Relaxed structures: amorphous Hf44W37Al19 oxide

A learned potential made each cell by melting and quenching, and DFT then relaxed it at 0 K.

A cell of the glass, with its volume free (Al6Hf13O68W11), relaxed in r2SCAN+rVV10:
98
Lattice="11.1718 0 0 0 11.1718 0 0 0 11.1718" pbc="T T T"
W 10.242 9.316 0.341
O 5.148 10.389 0.273
O 4.204 7.327 0.397
Al 5.421 8.628 0.42
O 10.771 11.05 0.461
O 0.397 8.171 0.668
O 8.057 0.734 0.917
Hf 10.071 1.653 0.987
O 3.334 1.027 1.147
O 1.933 6.003 1.053
W 1.261 4.305 1.257
O 0.61 2.536 1.411
O 6.536 8.365 1.671
O 2.9 3.73 1.824
O 9.372 9.203 1.927
O 10.903 4.92 2.041
O 6.029 1.751 2.136
O 3.474 9.279 2.473
Hf 4.053 2.26 2.606
O 8.893 6.669 2.682
W 7.513 1.06 2.901
O 9.342 1.671 2.903
Hf 7.85 8.388 3.013
O 7.374 10.52 3.211
O 8.007 4.19 3.258
O 5.088 3.84 3.518
O 4.477 0.502 3.704
W 9.845 5.485 3.696
O 2.378 2.049 3.793
W 4.116 9.936 3.93
O 6.474 6.557 4.031
W 6.54 4.722 4.15
O 0.101 6.456 4.172
O 10.488 3.792 4.266
O 5.568 9.008 4.439
O 7.486 1.8 4.552
O 2.035 4.652 4.62
O 10.848 8.96 4.603
Hf 9.536 2.243 5.097
O 8.216 8.693 5.075
O 8.9 5.694 5.247
O 2.853 9.834 5.236
W 1.859 2.947 5.25
O 9.539 0.182 5.36
O 0.381 2.022 5.75
O 6.616 4.419 5.849
Hf 1.179 6.119 5.849
W 9.778 9.622 5.769
Hf 6.278 7.598 5.922
O 3.237 2.578 6.277
O 4.496 7.015 6.402
O 9.089 3.227 6.729
O 10.667 6.397 6.803
Al 3.107 10.5 6.832
O 4.615 0.324 6.964
O 1.378 4.447 7.029
O 1.813 7.576 7.001
O 0.189 9.799 7.009
O 6.39 9.091 7.226
Hf 8.907 5.435 7.421
O 7.303 6.717 7.411
O 9.188 8.911 7.446
O 2.143 0.526 7.602
Al 3.453 7.616 7.647
Al 3.662 1.702 7.861
O 3.805 9.325 7.964
Al 5.406 10.307 8.042
O 5.111 2.88 8.073
Hf 11.016 7.871 8.266
O 9.643 0.576 8.378
Hf 0.339 0.004 8.524
O 0.246 2.191 8.644
O 10.408 4.418 8.597
Hf 9.246 2.504 8.726
O 7.749 4.197 8.75
O 2.641 2.963 8.788
W 1.03 3.803 8.774
Hf 7.714 8.359 8.768
O 9.287 6.904 8.9
O 3.502 6.815 9.19
O 7.358 1.802 9.252
O 6.709 10.388 9.263
O 4.272 0.595 9.438
W 6.173 3.394 9.37
O 0.95 6.797 9.49
O 0.046 9.464 9.606
O 5.502 4.957 10.023
O 6.149 7.838 10.047
Al 4.933 6.571 10.142
O 1.668 0.554 10.181
O 8.8 8.993 10.483
O 1.11 4.198 10.588
Hf 6.561 0.574 10.732
O 9.549 2.729 10.691
W 3.214 11.17 10.841
O 5.652 2.44 10.856
Hf 2.169 7.452 10.897
O 2.739 9.439 10.858

A cell of the glass, with its volume free (Al6Hf14O70W11), relaxed in r2SCAN+rVV10:
101
Lattice="11.2835 0 0 0 11.2835 0 0 0 11.2835" pbc="T T T"
Hf 9.3 3.648 0.098
O 8.274 7.475 0.054
O 6.629 0.276 0.202
O 10.078 5.57 0.428
Al 6.743 7.973 0.604
Hf 4.822 0.638 0.703
O 1.367 9.579 0.721
O 2.449 0.775 0.835
O 3.423 7.48 0.902
O 8.989 10.013 0.934
O 8.494 1.898 1.226
W 10.727 9.518 1.211
O 5.963 6.511 1.261
O 3.585 4.657 1.493
Al 7.025 2.96 1.649
O 5.375 2.28 1.784
O 10.764 3.143 1.844
W 4.269 6.318 1.833
O 6.298 9.154 1.802
O 8.366 4.261 1.946
O 10.583 8.161 2.228
Hf 2.357 10.638 2.373
O 11.264 10.851 2.416
Al 4.266 3.397 2.529
O 4.345 10.905 2.465
W 9.473 3.172 3.03
O 5.559 4.437 3.216
O 2.543 8.816 3.224
W 6.158 9.72 3.534
O 7.501 2.787 3.635
O 4.057 6.819 3.567
O 9.565 1.397 3.728
O 3.382 2.659 3.753
O 6.873 0.037 3.901
O 1.746 0.195 4.072
Al 11.168 0.499 4.072
O 7.292 8.661 4.25
O 9.966 4.157 4.388
O 4.726 9.183 4.615
W 3.147 8.119 4.799
O 0.437 2.078 4.932
W 6.227 4.05 4.916
O 10.337 10.585 5.026
Hf 8.048 1.293 5.187
Hf 2.424 1.863 5.195
O 1.287 8.068 5.175
O 7.281 5.38 5.435
O 0.597 5.493 5.62
O 6.465 2.458 5.766
O 4.755 4.489 5.794
O 9.654 7.611 5.769
O 3.178 6.635 5.948
Hf 11.228 3.787 6.086
Hf 10.94 9.056 6.058
O 3.13 9.202 6.434
O 9.294 2.22 6.471
O 2.117 3.373 6.46
Al 1.426 6.646 6.549
O 3.349 0.615 6.559
O 7.55 11.156 6.609
Hf 8.46 6.548 6.78
O 0.967 10.623 6.944
O 9.45 4.874 6.965
O 7.152 8.385 7.242
Hf 3.586 4.584 7.503
W 2.616 10.558 7.526
O 0.715 7.93 7.588
O 9.742 9.681 7.649
W 7.992 9.87 7.77
O 4.482 2.789 7.964
O 11.257 3.571 8.149
O 1.965 5.75 8.064
O 7.141 3.341 8.186
Hf 9.069 3.262 8.216
O 4.531 10.045 8.407
O 8.751 7.09 8.707
O 4.914 5.17 8.889
O 2.372 0.709 8.991
Al 3.419 2.071 9.111
O 11.065 6.034 9.169
O 2.491 3.55 9.285
O 2.021 9.592 9.272
O 7.827 10.503 9.437
Hf 5.815 3.555 9.538
Hf 1.272 7.494 9.466
O 3.38 7.529 9.464
W 0.936 4.496 9.61
O 8.912 4.797 9.74
W 4.298 9.004 9.842
O 9.112 2.07 9.93
W 9.552 6.64 10.345
O 4.574 1.98 10.413
O 5.888 8.417 10.4
O 0.064 3.451 10.726
O 1.668 5.792 10.669
O 10.851 8.106 10.653
Hf 1.448 11.113 10.652
O 10.792 11.19 10.845
Hf 8.587 0.409 11.059
O 3.847 10.198 11.111
O 6.953 3.601 11.242

A cell of the glass, with its volume free (Al6Hf13O71W12), relaxed in r2SCAN+rVV10:
102
Lattice="11.1654 0 0 0 11.1654 0 0 0 11.1654" pbc="T T T"
W 3.126 2.473 0.031
O 1.375 2.878 0.027
O 5.842 6.412 0.007
O 10.155 3.767 0.307
O 3.697 4.437 0.357
O 1.466 6.443 0.46
O 10.589 0.95 0.649
O 5.31 10.94 0.554
O 9.848 6.367 0.739
O 4.213 8.279 1.171
O 8.012 4.385 1.298
W 11.151 2.451 1.445
O 3.813 2.146 1.675
Hf 9.983 8.184 1.71
Al 4.553 9.912 1.708
O 0.587 4.324 2.055
Hf 6.127 7.412 2.127
O 8.058 7.793 2.149
Al 1.337 5.922 2.208
O 5.671 5.377 2.336
O 1.248 1.67 2.447
Hf 9.777 4.988 2.367
O 0.183 9.472 2.405
O 7.237 2.259 2.496
O 9.79 2.769 2.632
Al 6.828 4.066 2.698
O 5.919 9.463 2.737
O 11.004 6.721 2.817
O 3.703 10.746 2.94
O 2.835 5.958 3.001
O 9.673 0.305 3.258
Hf 2.999 1.387 3.478
W 8.311 1.412 3.676
O 8.091 4.986 3.699
Hf 4.43 5.548 3.995
O 5.382 7.242 3.969
O 5.739 3.646 4.085
Hf 0.023 10.34 4.12
O 7.177 0.227 4.368
O 10.416 4.668 4.393
Hf 5.369 10.369 4.433
O 3.228 3.19 4.464
O 1.647 0.535 4.731
O 4.679 1.133 4.735
O 9.814 9.073 4.753
O 1.14 8.675 4.991
O 8.656 2.459 5.067
O 3.623 9.613 5.338
W 8.978 5.01 5.431
W 4.743 2.941 5.566
O 3.18 6.761 5.673
O 8.968 6.727 5.882
O 6.236 9.341 5.944
O 4.727 4.791 6.032
W 2.607 8.402 6.142
O 10.8 0.12 6.193
O 7.377 4.437 6.18
Hf 10.585 7.984 6.166
Al 1.107 1.065 6.349
O 0.932 2.846 6.393
O 6.325 2.208 6.469
O 0.229 5.962 6.493
O 9.622 3.907 6.906
O 3.835 2.42 7.035
W 7.954 2.777 7.116
W 0.852 4.444 7.245
O 8.642 1.131 7.43
O 1.213 8.487 7.431
O 2.527 4.93 7.496
Al 9.734 10.911 7.533
Hf 4.332 6.153 7.592
O 3.799 8.264 7.646
O 9.851 9.129 7.602
O 4.653 10.658 7.6
O 1.996 0.578 7.75
O 6.028 7.323 7.694
W 5.766 9.145 7.68
Hf 3.722 1.028 8.505
O 7.207 9.954 8.469
O 5.487 4.896 8.663
O 7.58 3.253 8.758
O 0.379 4.243 8.951
O 10.392 10.99 9.18
O 10.906 7.105 9.268
Hf 0.123 9.023 9.29
O 5.816 0.968 9.397
O 3.933 2.934 9.604
O 3.669 6.31 9.574
O 8.976 4.987 9.759
O 5.276 9.19 9.777
O 1.932 8.991 10.145
W 6.307 10.665 10.234
W 5.086 4.979 10.441
Hf 10.899 5.581 10.427
O 3.042 0.796 10.503
O 8.625 1.909 10.606
W 8.244 3.623 10.695
Al 9.648 11.024 10.773
O 6.312 3.678 10.911
Hf 2.963 7.595 10.908
O 7.949 10.594 11.013
O 10.23 9.272 11.091

A cell of the glass, with its volume free (Al6Hf14O70W11), relaxed in r2SCAN+rVV10:
101
Lattice="11.2359 0 0 0 11.2359 0 0 0 11.2359" pbc="T T T"
Hf 0.886 4.466 0.291
O 0.708 6.466 0.341
O 2.533 1.034 0.537
Al 3.907 2.077 0.538
O 3.606 9.647 0.48
O 2.797 3.758 0.618
O 10.474 3.74 1.029
Hf 1.719 10.676 1.163
O 0.852 8.677 1.351
O 4.333 5.45 1.513
O 7.217 7.786 1.45
W 8.917 8.164 1.613
O 4.548 2.707 2.028
Al 4.47 9.8 1.99
O 6.057 10.475 2.034
O 10.216 7.019 2.174
O 1.443 5.202 2.32
W 1.015 7.017 2.351
O 2.777 7.485 2.39
O 8.854 9.747 2.449
O 0.363 0.309 2.455
Hf 3.362 4.049 2.758
O 3.014 10.394 2.851
O 1.814 2.555 2.971
Hf 6.982 9.474 3.383
O 4.983 8.699 3.457
W 0.77 1.404 3.819
Al 3.831 7.392 3.798
O 8.003 7.651 3.813
O 9.744 5.377 4.009
O 0.78 7.239 4.129
O 3.956 5.713 4.193
O 10.788 2.575 4.491
O 3.929 3.145 4.579
O 4.774 0.607 4.659
O 6.752 5.331 4.764
W 8.3 6.105 4.85
O 7.635 10.755 4.787
O 10.511 0.073 4.929
O 1.942 0.596 4.913
Hf 3.416 10.289 4.859
O 1.676 4.47 5.094
O 2.926 8.253 5.06
Hf 10.915 4.381 5.419
O 6.863 2.265 5.501
W 5.099 2.156 5.593
Hf 3.451 4.795 5.943
Al 1.488 7.384 5.861
W 9.043 11.119 5.885
O 8.909 4.45 6.123
O 5.141 9.927 6.22
O 8.619 7.102 6.326
O 0.028 6.235 6.518
O 5.166 3.748 6.659
O 0.679 8.717 6.757
O 2.738 10.336 6.768
O 8.703 1.298 6.9
O 9.214 9.649 6.87
O 2.513 6.276 6.967
O 4.262 1.335 7.147
Hf 7.619 3.439 7.24
O 0.113 3.632 7.3
O 2.745 3.542 7.509
Hf 10.13 7.784 7.514
W 4.513 10.517 7.787
O 6.958 5.224 8.022
Hf 1.202 10.172 8.089
O 11.128 0.523 8.178
Hf 1.044 5.258 8.244
W 2.988 2.13 8.641
O 9.037 3.289 8.649
Al 10.806 2.568 8.661
O 4.291 9.004 8.718
O 5.87 11.147 8.739
O 6.568 2.318 8.756
O 2.948 0.206 8.866
O 8.737 7.186 8.895
O 10.642 9.315 8.925
O 0.148 6.888 8.99
O 1.363 2.286 9.292
W 7.327 6.244 9.479
O 1.894 8.993 9.658
O 11.071 4.275 9.774
O 2.362 5.076 9.832
Hf 10.006 11.11 9.839
O 6.231 7.515 9.873
O 4.005 2.703 9.951
W 6.735 1.226 10.166
O 10.187 1.784 10.222
O 5.436 4.984 10.212
O 8.014 11.141 10.165
Al 3.534 8.716 10.261
Hf 0.222 8.231 10.582
Hf 9.214 3.587 10.768
O 3.706 7.086 10.756
O 8.146 5.331 10.855
W 3.918 5.335 10.989
O 0.206 10.502 11.021
O 5.29 0.99 11.186
O 7.632 2.385 11.229
O 9.498 8.544 11.182

A cell of the glass, with its volume free (Al6Hf13O68W11), relaxed in r2SCAN+rVV10:
98
Lattice="11.6664 0 0 0 11.6664 0 0 0 11.6664" pbc="T T T"
O 0.068 9.119 0.141
W 8.732 3.61 0.323
O 6.922 3.951 0.519
O 3.323 10.135 0.485
O 5.907 0.102 0.592
O 4.775 5.736 0.642
Al 7.622 0.374 0.678
W 0.502 0.539 0.694
O 10.574 11.435 0.775
W 0.698 7.686 0.921
Hf 5.286 10.052 1.047
O 6.792 6.92 1.143
O 8.264 1.933 1.223
Hf 8.749 7.135 1.198
O 10.277 3.588 1.333
O 9.001 9.209 1.391
O 0.952 2.049 1.628
O 10.962 6.807 1.604
Hf 6.191 5.066 1.971
O 1.306 11.163 1.994
Al 2.53 9.961 2.102
O 1.823 8.328 2.194
O 4.422 3.758 2.295
O 7.96 11.533 2.396
O 8.315 5.347 2.48
O 6.415 9.398 2.637
Hf 11.416 2.966 2.915
O 4.091 10.055 2.85
Al 8.151 1.554 3.04
Hf 8.519 9.797 3.309
O 8.923 7.764 3.371
O 9.912 1.803 3.474
O 6.879 2.688 3.539
O 11.223 4.869 3.623
O 2.17 4.806 3.668
W 3.975 4.256 3.934
O 5.314 5.484 3.884
Hf 9.469 5.978 4.027
O 10.04 10.751 4.231
W 5.508 9.894 4.277
O 0.851 2.513 4.501
O 5.339 11.611 4.666
O 4.385 2.738 4.799
O 8.03 0.845 4.91
W 0.863 5.622 4.921
O 7.168 9.606 4.939
O 1.321 9.779 4.907
Al 9.783 0.934 5.074
O 11.116 6.746 5.142
O 2.046 6.96 5.184
O 4.412 8.82 5.198
Hf 6.256 1.834 5.252
Al 11.432 10.435 5.269
O 8.575 5.213 5.52
O 11.332 0.42 5.921
O 3.64 4.959 5.889
O 10.015 2.523 6.113
Hf 2.505 8.739 6.073
O 0.73 4.526 6.295
Hf 0.423 2.27 6.382
O 10.716 9.47 6.557
O 7.009 2.932 6.672
Hf 8.687 3.847 6.887
O 3.188 10.536 6.954
O 5.055 1.041 7.062
O 2.191 1.512 7.252
W 3.868 5.676 7.514
O 3.635 7.51 7.469
O 1.127 8.279 7.543
W 3.551 0.426 7.706
O 5.344 5.069 8.139
O 9.469 7.592 8.137
W 10.923 8.608 8.124
O 11.627 2.79 8.325
O 9.169 4.868 8.467
O 2.398 5.354 8.511
Hf 2.073 7.34 9.318
O 10.645 9.891 9.341
O 11.611 7.225 9.367
O 3.709 0.04 9.467
O 2.364 9.189 9.72
Hf 9.799 6.166 9.769
W 0.32 3.215 10.03
O 4.036 6.916 9.979
O 6.797 6.311 10.114
O 2.014 3.207 10.26
O 9.007 2.942 10.435
O 11.323 4.859 10.38
Al 2.799 10.6 10.537
O 9.269 7.872 10.949
O 8.296 11.136 11.035
O 1.465 11.645 10.959
O 11.388 1.849 11.064
W 5.485 6.897 11.066
O 5.66 8.739 11.29
Hf 9.697 9.863 11.258
O 1.635 6.802 11.368
O 9.028 5.475 11.557

A cell of the glass, with its volume free (Al6Hf13O71W12), relaxed in r2SCAN+rVV10:
102
Lattice="11.4348 0 0 0 11.4348 0 0 0 11.4348" pbc="T T T"
O 5.772 0.364 0.098
O 6.453 4.459 0.207
O 8.663 6.076 0.449
O 2.751 7.161 0.466
Hf 8.349 4.08 0.846
O 8.38 0.092 0.936
O 8.935 8.808 1.137
O 2.159 4.602 1.335
O 0.527 6.861 1.34
Al 6.898 0.869 1.443
O 3.946 10.394 1.433
O 6.387 7.18 1.506
O 10.172 3.763 1.692
W 8.39 7.273 1.781
O 7.357 2.461 2.015
W 2.221 6.145 2.089
O 4.015 6.224 2.529
O 6.132 11.274 2.613
O 7.643 4.948 2.684
O 9.67 6.598 2.885
O 3.751 1.24 3.101
Hf 11.35 3.724 3.211
W 4.386 11.034 3.168
O 1.878 2.96 3.478
Al 6.966 3.497 3.457
O 1.093 5.469 3.508
Hf 5.609 7.166 3.474
O 7.581 7.591 3.625
O 1.916 7.773 3.659
O 4.811 9.085 3.736
O 5.27 3.144 3.785
O 2.735 10.313 3.816
O 10.575 2.317 4.299
W 3.489 2.995 4.293
Hf 8.469 5.839 4.498
O 10.424 4.889 4.814
O 6.22 5.705 4.756
W 3.046 8.73 4.844
O 8.045 3.675 4.896
O 5.231 11.418 4.93
O 3.442 4.64 4.956
Hf 0.468 6.698 5.061
O 10.399 7.852 5.095
O 4.237 7.31 5.157
O 7.996 9.76 5.302
O 3.371 2.101 5.846
Hf 9.801 3.146 5.882
W 6.54 10.605 5.91
O 1.824 7.906 6.11
O 3.304 9.914 6.202
Hf 4.875 5.662 6.342
O 8.475 6.55 6.378
Hf 9.246 8.585 6.573
O 0.132 2.433 6.825
O 0.294 5.914 6.924
O 5.714 9.437 6.882
O 7.086 0.317 7.128
O 10.181 10.202 7.229
O 8.723 2.162 7.394
O 3.189 6.182 7.368
O 5.919 6.869 7.445
Al 3.974 2.387 7.511
O 4.522 4.037 7.525
O 9.913 4.249 7.747
O 4.617 0.848 7.917
O 7.27 4.663 7.935
Al 2.483 7.757 7.881
Al 7.623 6.474 8.036
O 1.734 0.545 8.112
O 7.859 8.381 8.057
O 10.69 7.793 8.156
O 1.674 9.361 8.221
Hf 3.349 10.584 8.168
W 0.895 2.176 8.417
W 10.79 5.716 8.508
O 3.946 8.589 8.461
Al 6.267 0.6 8.731
O 2.751 2.771 8.74
W 8.041 3.242 8.669
Hf 11.238 9.605 8.722
O 0.831 4.245 8.873
Hf 2.899 4.864 8.857
Hf 5.959 8.454 8.893
O 6.516 2.34 9.023
O 9.114 6.123 9.021
O 1.911 6.786 9.347
O 5.445 10.512 9.279
O 7.829 0.226 9.649
O 11.168 1.726 9.597
O 6.556 6.716 9.78
O 8.767 3.399 10.324
O 10.122 10.307 10.275
O 3.113 10.846 10.294
O 3.977 5.244 10.383
O 11.209 6.038 10.388
O 7.307 9.221 10.561
O 0.642 8.862 10.683
W 8.46 10.518 10.864
W 1.063 7.216 11.027
O 4.884 8.626 10.962
W 4.603 10.385 11.143
Hf 5.535 6.078 11.301
